Relaxed surfaces of Gd3Ir2In4 (P-6)

Miller indices refer to the conventional cell with roughly a = 7.8 Å, c = 4.0 Å. A slab's termination, or an adsorbate's site, needn't be the most stable one. Unless it was free, the lattice is the bulk crystal's, which may come from another functional.

A (10-10) slab (6 Gd, 8 In and 4 Ir atoms, net moment 43.1 μB), relaxed in RPBE with the first 9 atoms held:
18
Lattice="3.9868 0 0 0 7.9198 0 0 0 28.5423" pbc="T T F"
In 1.993 1.004 11.144
Ir 1.993 3.96 11.707
Gd 0 6.144 12.032
Gd 0 2.587 13.437
In 1.993 0 13.994
In 1.993 4.95 14.549
In 1.993 1.966 16.288
Ir 0 3.96 16.28
Gd 0 7.109 16.512
In 1.993 0.832 7.864
In 1.993 5.89 9.357
Ir 0 7.844 9.536
Gd 0 3.147 9.689
In 1.993 4.898 18.038
Ir 1.993 7.886 18.511
Gd 0 2.199 18.897
Gd 0 6.549 20.138
In 1.993 3.944 21.109

A (10-10) slab with H added as an adsorbate (12 Gd, 1 H, 16 In and 8 Ir atoms, net moment 85.8 μB), relaxed in RPBE with the first 26 atoms held:
37
Lattice="-7.9736 0 0 -3.9868 -7.9198 0 0 0 28.5423" pbc="T T F"
In -9.967 -7.087 6.614
In -5.98 -7.087 6.614
In -5.98 -2.03 8.107
In -1.993 -2.03 8.107
Ir -7.974 -0.076 8.286
Ir -3.987 -0.076 8.286
Gd -7.974 -4.773 8.439
Gd -3.987 -4.773 8.439
In -9.967 -6.916 9.894
In -5.98 -6.916 9.894
Ir -5.98 -3.96 10.457
Ir -1.993 -3.96 10.457
Gd -7.974 -1.776 10.782
Gd -3.987 -1.776 10.782
Gd -7.974 -5.333 12.187
Gd -3.987 -5.333 12.187
In -5.98 0 12.744
In -1.993 0 12.744
In -5.98 -2.97 13.299
In -1.993 -2.97 13.299
In -9.967 -5.954 15.038
In -5.98 -5.954 15.038
Ir -7.974 -3.96 15.03
Ir -3.987 -3.96 15.03
Gd -7.974 -0.811 15.262
Gd -3.987 -0.811 15.262
In -5.986 -2.97 16.788
In -1.988 -3.012 16.789
Ir -1.995 -0.017 17.255
Ir -5.979 -0.037 17.389
Gd -7.947 -5.67 17.636
Gd -4.014 -5.651 17.641
H -9.969 -6.671 18.535
Gd -3.961 -1.387 18.904
Gd -8.003 -1.338 18.909
In -6.032 -3.959 19.864
In -1.936 -3.837 19.938

A (10-10) slab with H added as an adsorbate (12 Gd, 1 H, 16 In and 8 Ir atoms, net moment 86.3 μB), relaxed in RPBE with the first 26 atoms held:
37
Lattice="-7.9736 0 0 -3.9868 -7.9198 0 0 0 28.5423" pbc="T T F"
In -9.967 -7.087 6.614
In -5.98 -7.087 6.614
In -5.98 -2.03 8.107
In -1.993 -2.03 8.107
Ir -7.974 -0.076 8.286
Ir -3.987 -0.076 8.286
Gd -7.974 -4.773 8.439
Gd -3.987 -4.773 8.439
In -9.967 -6.916 9.894
In -5.98 -6.916 9.894
Ir -5.98 -3.96 10.457
Ir -1.993 -3.96 10.457
Gd -7.974 -1.776 10.782
Gd -3.987 -1.776 10.782
Gd -7.974 -5.333 12.187
Gd -3.987 -5.333 12.187
In -5.98 0 12.744
In -1.993 0 12.744
In -5.98 -2.97 13.299
In -1.993 -2.97 13.299
In -9.967 -5.954 15.038
In -5.98 -5.954 15.038
Ir -7.974 -3.96 15.03
Ir -3.987 -3.96 15.03
Gd -7.974 -0.811 15.262
Gd -3.987 -0.811 15.262
In -5.974 -3.011 16.783
In -2.002 -3.035 16.78
Ir -1.992 -0.051 17.248
Ir -9.972 -7.825 17.347
Gd -7.969 -5.687 17.658
Gd -3.996 -5.717 17.654
Gd -8.018 -1.439 18.872
Gd -3.946 -1.37 18.875
H -6.01 -0.036 19.055
In -5.904 -3.995 19.875
In -2.08 -3.918 19.933

A (10-10) slab with CH3 added as an adsorbate (1 C, 12 Gd, 3 H, 16 In and 8 Ir atoms, net moment 86 μB), relaxed in RPBE with the first 28 atoms held:
40
Lattice="-7.9736 0 0 -3.9868 -7.9198 0 0 0 28.5423" pbc="T T F"
In -9.967 -3.975 6.183
In -5.98 -3.975 6.183
Gd -7.974 -1.371 7.154
Gd -3.987 -1.371 7.154
Gd -7.974 -5.721 8.396
Gd -3.987 -5.721 8.396
Ir -5.98 -0.034 8.781
Ir -1.993 -0.034 8.781
In -5.98 -3.022 9.254
In -1.993 -3.022 9.254
Gd -7.974 -0.811 10.78
Gd -3.987 -0.811 10.78
In -9.967 -5.954 11.004
In -5.98 -5.954 11.004
Ir -7.974 -3.96 11.013
Ir -3.987 -3.96 11.013
In -5.98 -2.97 12.744
In -1.993 -2.97 12.744
In -5.98 0 13.299
In -1.993 0 13.299
Gd -7.974 -5.333 13.856
Gd -3.987 -5.333 13.856
Gd -7.974 -1.776 15.261
Gd -3.987 -1.776 15.261
Ir -5.98 -3.96 15.585
Ir -1.993 -3.96 15.585
In -9.967 -6.916 16.148
In -5.98 -6.916 16.148
Gd -7.986 -4.784 17.589
Gd -3.975 -4.784 17.589
Ir -11.84 -7.879 17.857
Ir -8.095 -7.879 17.857
In -5.98 -2.045 17.92
In -1.993 -1.872 17.888
In -5.98 -7.07 19.39
In -9.967 -7.427 19.822
C -9.967 -7.156 22.022
H -10.865 -6.606 22.331
H -9.069 -6.606 22.331
H -5.98 -0.225 22.502

A (10-10) slab with CH3 added as an adsorbate (1 C, 12 Gd, 3 H, 16 In and 8 Ir atoms, net moment 86.3 μB), relaxed in RPBE with the first 26 atoms held:
40
Lattice="-7.9736 0 0 -3.9868 -7.9198 0 0 0 28.5423" pbc="T T F"
In -9.967 -7.087 6.614
In -5.98 -7.087 6.614
In -5.98 -2.03 8.107
In -1.993 -2.03 8.107
Ir -7.974 -0.076 8.286
Ir -3.987 -0.076 8.286
Gd -7.974 -4.773 8.439
Gd -3.987 -4.773 8.439
In -9.967 -6.916 9.894
In -5.98 -6.916 9.894
Ir -5.98 -3.96 10.457
Ir -1.993 -3.96 10.457
Gd -7.974 -1.776 10.782
Gd -3.987 -1.776 10.782
Gd -7.974 -5.333 12.187
Gd -3.987 -5.333 12.187
In -5.98 0 12.744
In -1.993 0 12.744
In -5.98 -2.97 13.299
In -1.993 -2.97 13.299
In -9.967 -5.954 15.038
In -5.98 -5.954 15.038
Ir -7.974 -3.96 15.03
Ir -3.987 -3.96 15.03
Gd -7.974 -0.811 15.262
Gd -3.987 -0.811 15.262
In -5.959 -3.023 16.785
In -2.015 -3.023 16.785
Ir -6.03 -0.046 17.196
Ir -1.944 -0.046 17.195
Gd -3.987 -5.753 17.607
Gd -7.974 -5.697 17.871
Gd -7.973 -1.463 18.865
Gd -3.986 -0.926 18.997
In -5.601 -3.709 19.849
In -2.372 -3.711 19.849
C -7.97 -6.84 20.389
H -7.97 -5.777 20.685
H -8.864 -7.268 20.898
H -7.075 -7.267 20.895

A (10-10) slab with CH3 added as an adsorbate (1 C, 12 Gd, 3 H, 16 In and 8 Ir atoms, net moment 85.8 μB), relaxed in RPBE with the first 26 atoms held:
40
Lattice="-7.9736 0 0 -3.9868 -7.9198 0 0 0 28.5423" pbc="T T F"
In -9.967 -7.087 6.614
In -5.98 -7.087 6.614
In -5.98 -2.03 8.107
In -1.993 -2.03 8.107
Ir -7.974 -0.076 8.286
Ir -3.987 -0.076 8.286
Gd -7.974 -4.773 8.439
Gd -3.987 -4.773 8.439
In -9.967 -6.916 9.894
In -5.98 -6.916 9.894
Ir -5.98 -3.96 10.457
Ir -1.993 -3.96 10.457
Gd -7.974 -1.776 10.782
Gd -3.987 -1.776 10.782
Gd -7.974 -5.333 12.187
Gd -3.987 -5.333 12.187
In -5.98 0 12.744
In -1.993 0 12.744
In -5.98 -2.97 13.299
In -1.993 -2.97 13.299
In -9.967 -5.954 15.038
In -5.98 -5.954 15.038
Ir -7.974 -3.96 15.03
Ir -3.987 -3.96 15.03
Gd -7.974 -0.811 15.262
Gd -3.987 -0.811 15.262
In -5.979 -2.97 16.82
In -1.995 -3.05 16.81
Ir -1.993 -0.041 17.171
Ir -9.967 -7.904 17.271
Gd -7.949 -5.724 17.609
Gd -4.01 -5.727 17.61
Gd -8.156 -1.37 18.994
Gd -3.799 -1.359 18.999
In -5.976 -3.925 19.813
In -9.966 -4.499 19.92
C -2.006 -1.134 20.914
H -2.091 -0.032 21.03
H -2.836 -1.57 21.511
H -1.123 -1.427 21.522

A (10-10) slab (12 Gd, 16 In and 8 Ir atoms, net moment 86 μB), relaxed in RPBE with the first 26 atoms held:
36
Lattice="-7.9736 0 0 -3.9868 -7.9198 0 0 0 28.5423" pbc="T T F"
In -9.967 -7.087 6.614
In -5.98 -7.087 6.614
In -5.98 -2.03 8.107
In -1.993 -2.03 8.107
Ir -7.974 -0.076 8.286
Ir -3.987 -0.076 8.286
Gd -7.974 -4.773 8.439
Gd -3.987 -4.773 8.439
In -9.967 -6.916 9.894
In -5.98 -6.916 9.894
Ir -5.98 -3.96 10.457
Ir -1.993 -3.96 10.457
Gd -7.974 -1.776 10.782
Gd -3.987 -1.776 10.782
Gd -7.974 -5.333 12.187
Gd -3.987 -5.333 12.187
In -5.98 0 12.744
In -1.993 0 12.744
In -5.98 -2.97 13.299
In -1.993 -2.97 13.299
In -9.967 -5.954 15.038
In -5.98 -5.954 15.038
Ir -7.974 -3.96 15.03
Ir -3.987 -3.96 15.03
Gd -7.974 -0.811 15.262
Gd -3.987 -0.811 15.262
In -5.98 -3.024 16.793
In -1.994 -3.025 16.794
Ir -5.98 -0.04 17.258
Ir -1.993 -0.041 17.258
Gd -7.972 -5.717 17.649
Gd -3.988 -5.718 17.649
Gd -7.974 -1.367 18.887
Gd -3.986 -1.365 18.887
In -9.969 -4.008 19.872
In -5.978 -3.989 19.872
